Relaxed structures from a DFT study of one V atom on free-standing monolayer 1H-MoS2 with one Mo vacancy

They can include metastable forms and reference structures, such as a clean host or a free molecule. Learned potentials proposed many of the starting structures, and made any amorphous part.

A slab (Mo26S54V, net moment 3 μB), relaxed in r2SCAN+rVV10:
81
Lattice="14.2758 8.2421 0 -14.2758 8.2421 0 0 0 17" pbc="T T F"
S -7.922 4.573 6.597
S -4.748 4.566 6.6
S -1.589 4.593 6.631
S 1.587 4.593 6.631
S 4.746 4.565 6.6
S 7.919 4.573 6.597
S -9.499 7.32 6.632
S -6.338 7.317 6.587
S -3.168 7.335 6.587
S -0.001 7.337 6.595
S 3.166 7.335 6.587
S 6.335 7.317 6.587
S 9.497 7.32 6.632
S -7.947 10.07 6.6
S -4.769 10.072 6.587
S -1.581 10.091 6.599
S 1.579 10.091 6.599
S 4.767 10.072 6.587
S 7.945 10.07 6.6
S -3.189 12.81 6.633
S 3.187 12.81 6.633
S 3.129 1.806 6.657
S 11.145 10.048 6.657
S -0.001 12.88 6.657
S -0.001 1.845 6.8
S -12.676 7.323 6.817
S 12.674 7.323 6.817
Mo -4.758 8.241 8.143
Mo 4.756 8.241 8.142
Mo -1.586 8.255 8.15
Mo 1.584 8.255 8.15
Mo 4.755 2.745 8.173
Mo -1.591 2.804 8.213
Mo 1.589 2.804 8.213
Mo -9.482 5.475 8.179
Mo -6.334 5.488 8.151
Mo -3.183 5.521 8.16
Mo -0.001 5.532 8.177
Mo 3.181 5.521 8.16
Mo 6.332 5.488 8.151
Mo 9.48 5.475 8.179
Mo -11.044 8.215 8.218
Mo -7.899 8.238 8.162
Mo 7.897 8.238 8.161
Mo 11.042 8.215 8.218
Mo -6.356 10.983 8.151
Mo -3.191 10.965 8.161
Mo -0.001 10.997 8.171
Mo 3.189 10.965 8.161
Mo 6.354 10.983 8.151
Mo 9.518 10.987 8.172
Mo -1.644 13.709 8.214
Mo 1.642 13.709 8.214
S -7.899 4.56 9.72
S -4.76 4.586 9.716
S 4.758 4.586 9.716
S 7.896 4.56 9.72
S -1.613 4.664 9.739
S 1.61 4.664 9.739
S -9.423 7.304 9.743
S -6.319 7.318 9.71
S 6.317 7.318 9.71
S 9.421 7.304 9.743
S -3.176 7.35 9.709
S -0.001 7.362 9.719
S 3.174 7.351 9.709
S -7.924 10.071 9.717
S -4.778 10.056 9.709
S -1.591 10.07 9.715
S 1.589 10.07 9.715
S 4.776 10.056 9.709
S 7.922 10.071 9.716
S -3.239 12.753 9.74
S -0.001 12.805 9.748
S 3.236 12.753 9.74
S -3.194 1.845 9.752
S 3.192 1.845 9.752
S -0.001 2.142 9.936
S -12.408 7.166 9.944
S 12.406 7.166 9.943
V -0.001 16.478 10.413

A slab (Mo26S54V, net moment 3 μB), relaxed in r2SCAN+rVV10:
81
Lattice="14.2758 8.2421 0 -14.2758 8.2421 0 0 0 17" pbc="T T F"
S -3.17 1.83 6.945
S 3.167 1.83 6.944
S -7.925 4.575 6.943
S -4.755 4.578 6.945
S -1.585 4.586 6.945
S 1.583 4.586 6.945
S 4.753 4.578 6.945
S 7.922 4.575 6.944
S -9.512 7.321 6.945
S -6.343 7.323 6.943
S -3.173 7.33 6.943
S -0.001 7.334 6.943
S 3.171 7.33 6.943
S 6.341 7.323 6.943
S 9.51 7.321 6.945
S -7.935 10.07 6.945
S -4.763 10.072 6.944
S -1.589 10.078 6.944
S 1.586 10.078 6.944
S 4.761 10.072 6.943
S 7.933 10.07 6.945
S -3.182 12.818 6.945
S -0.001 12.826 6.945
S 3.179 12.818 6.945
S -0.001 1.803 6.985
S -12.714 7.34 6.985
S 12.711 7.34 6.985
V -0.002 -0.001 8.501
Mo -4.754 2.744 8.5
Mo 4.752 2.744 8.5
Mo -1.589 2.757 8.5
Mo 1.587 2.757 8.5
Mo -9.51 5.49 8.5
Mo -6.341 5.492 8.5
Mo -3.172 5.5 8.5
Mo -0.001 5.502 8.5
Mo 3.17 5.5 8.5
Mo 6.339 5.492 8.5
Mo 9.508 5.49 8.5
Mo -11.095 8.238 8.5
Mo -7.928 8.238 8.5
Mo -4.76 8.241 8.5
Mo -1.587 8.247 8.5
Mo 1.585 8.247 8.5
Mo 4.757 8.242 8.5
Mo 7.925 8.238 8.5
Mo 11.093 8.238 8.501
Mo -6.35 10.987 8.5
Mo -3.178 10.987 8.5
Mo -0.001 10.996 8.5
Mo 3.176 10.987 8.5
Mo 6.348 10.987 8.5
Mo -1.596 13.731 8.5
Mo 1.594 13.731 8.5
S -0.001 1.803 10.016
S -12.714 7.34 10.015
S 12.711 7.34 10.016
S -3.17 1.83 10.056
S 3.167 1.83 10.056
S -7.925 4.574 10.057
S -4.755 4.578 10.056
S -1.585 4.586 10.055
S 1.583 4.587 10.055
S 4.753 4.578 10.055
S 7.922 4.575 10.057
S -9.512 7.321 10.055
S -6.343 7.323 10.057
S -3.173 7.33 10.057
S -0.001 7.334 10.056
S 3.17 7.33 10.057
S 6.34 7.323 10.057
S 9.51 7.321 10.056
S -7.935 10.07 10.055
S -4.763 10.072 10.057
S -1.588 10.078 10.056
S 1.586 10.078 10.055
S 4.761 10.072 10.056
S 7.933 10.07 10.056
S -3.182 12.818 10.055
S -0.001 12.826 10.055
S 3.18 12.818 10.055
